Relaxed crystal structures

ZnFeO(PO4) (Cc), relaxed in r2SCAN+U:
{"group": "Cc", "cell": {"a": 7.364, "b": 8.032, "c": 7.07, "beta": 117.69}, "sites": [["Zn", "4a", 0, 0.188, 0], ["Fe", "4a", 0.002, 0.495, 0.2713], ["P", "4a", 0.0026, 0.1402, 0.5211], ["O", "4a", 0.0026, 0.4178, 0.02], ["O", "4a", 0.0229, 0.2494, 0.355], ["O", "4a", 0.1828, 0.0135, 0.6232], ["O", "4a", 0.3208, 0.4847, 0.9152], ["O", "4a", 0.4831, 0.2532, 0.1913]]}

Bi2FeGaO6 (Pc), relaxed in r2SCAN+U:
{"group": "Pc", "cell": {"a": 7.887, "b": 5.571, "c": 5.63, "beta": 89.06}, "sites": [["Bi", "2a", 0, 0.2454, 0], ["Bi", "2a", 0.5007, 0.7555, 0.495], ["Fe", "2a", 0.224, 0.2531, 0.442], ["Ga", "2a", 0.7201, 0.7456, 0.9394], ["O", "2a", 0.4687, 0.3121, 0.3926], ["O", "2a", 0.9566, 0.8131, 0.8931], ["O", "2a", 0.6659, 0.9777, 0.1854], ["O", "2a", 0.1698, 0.4874, 0.6882], ["O", "2a", 0.7319, 0.4495, 0.1181], ["O", "2a", 0.2295, 0.9621, 0.6357]]}

KFe4Si3O12 (P1), relaxed in r2SCAN+U:
{"group": "P1", "cell": {"a": 5.333, "b": 5.332, "c": 10.359, "alpha": 94.62, "beta": 95.65, "gamma": 120.11}, "sites": [["K", "1a", 0.0031, 0.006, 0.0177], ["Fe", "1a", 0.1651, 0.8587, 0.5231], ["Fe", "1a", 0.5019, 0.5044, 0.5253], ["Fe", "1a", 0.601, 0.2718, 0.8021], ["Fe", "1a", 0.8554, 0.1641, 0.5277], ["Si", "1a", 0.2628, 0.6082, 0.8049], ["Si", "1a", 0.4141, 0.7529, 0.2485], ["Si", "1a", 0.754, 0.4169, 0.2494], ["O", "1a", 0.0618, 0.5671, 0.1881], ["O", "1a", 0.1391, 0.1486, 0.4264], ["O", "1a", 0.1898, 0.5515, 0.6404], ["O", "1a", 0.338, 0.9335, 0.862], ["O", "1a", 0.4571, 0.8146, 0.4061], ["O", "1a", 0.5399, 0.5744, 0.8536], ["O", "1a", 0.5483, 0.1813, 0.619], ["O", "1a", 0.5642, 0.566, 0.1982], ["O", "1a", 0.5652, 0.0656, 0.19], ["O", "1a", 0.8236, 0.4646, 0.4072], ["O", "1a", 0.8647, 0.8602, 0.6108], ["O", "1a", 0.9821, 0.3725, 0.8639]]}

Li5Ni2Fe5O12 (P2/m), relaxed in r2SCAN+U:
{"group": "P2/m", "cell": {"a": 5.1, "b": 8.891, "c": 5.104, "beta": 108.98}, "sites": [["Ni", "1a", 0, 0, 0], ["Ni", "1f", 0, 0.5, 0.5], ["Fe", "2i", 0, 0.3258, 0], ["Fe", "1e", 0.5, 0.5, 0], ["Fe", "2j", 0.5, 0.1606, 0], ["Li", "2k", 0, 0.1534, 0.5], ["Li", "1g", 0.5, 0, 0.5], ["Li", "2l", 0.5, 0.3238, 0.5], ["O", "2m", 0.2637, 0, 0.7628], ["O", "4o", 0.2537, 0.3385, 0.7635], ["O", "2n", 0.7616, 0.5, 0.7657], ["O", "4o", 0.7508, 0.172, 0.7683]]}

Bi4MnFe3O12 (P1), relaxed in HSE06:
{"group": "P1", "cell": {"a": 5.353, "b": 5.94, "c": 9.611, "alpha": 83.08, "beta": 76.57, "gamma": 65.81}, "sites": [["Bi", "1a", 0, 0, 0], ["Bi", "1a", -0.0065, 0.4753, 0.5026], ["Bi", "1a", 0.494, 0.2279, 0.7711], ["Bi", "1a", 0.5173, 0.6928, 0.2744], ["Mn", "1a", 0.8748, 0.0213, 0.3477], ["Fe", "1a", 0.3458, 0.2877, 0.1233], ["Fe", "1a", 0.3404, 0.8004, 0.6217], ["Fe", "1a", 0.8402, 0.5664, 0.8582], ["O", "1a", 0.1617, 0.0649, 0.2031], ["O", "1a", 0.1728, -0.158, 0.4526], ["O", "1a", 0.1605, 0.5821, 0.7128], ["O", "1a", 0.1863, 0.0818, 0.7263], ["O", "1a", 0.1591, 0.3353, 0.9583], ["O", "1a", 0.1959, 0.5569, 0.2383], ["O", "1a", 0.6953, 0.3705, 0.4316], ["O", "1a", 0.6671, 0.5762, 0.6993], ["O", "1a", 0.6777, 0.8737, 0.9361], ["O", "1a", 0.6771, 0.0648, 0.2002], ["O", "1a", 0.6761, 0.8318, 0.4568], ["O", "1a", 0.6572, 0.3404, -0.038]]}

Bi4MnFe3O12 (P1), relaxed in r2SCAN+U:
{"group": "P1", "cell": {"a": 5.367, "b": 5.92, "c": 9.608, "alpha": 83.56, "beta": 75.89, "gamma": 65.2}, "sites": [["Bi", "1a", 0, 0, 0], ["Bi", "1a", -0.0072, 0.4737, 0.503], ["Bi", "1a", 0.4927, 0.229, 0.7704], ["Bi", "1a", 0.5144, 0.6985, 0.2735], ["Mn", "1a", 0.8632, 0.0265, 0.3505], ["Fe", "1a", 0.338, 0.2923, 0.124], ["Fe", "1a", 0.3332, 0.8033, 0.6227], ["Fe", "1a", 0.8311, 0.5695, 0.8607], ["O", "1a", 0.1486, 0.071, 0.2013], ["O", "1a", 0.1644, -0.142, 0.4538], ["O", "1a", 0.1488, 0.5865, 0.7107], ["O", "1a", 0.1716, 0.0886, 0.733], ["O", "1a", 0.1503, 0.3471, 0.9598], ["O", "1a", 0.1809, 0.5658, 0.244], ["O", "1a", 0.6802, 0.3796, 0.4362], ["O", "1a", 0.6545, 0.5765, 0.7045], ["O", "1a", 0.6608, 0.8846, 0.9401], ["O", "1a", 0.663, 0.063, 0.2052], ["O", "1a", 0.6686, 0.8366, 0.4638], ["O", "1a", 0.6496, 0.3464, -0.0319]]}
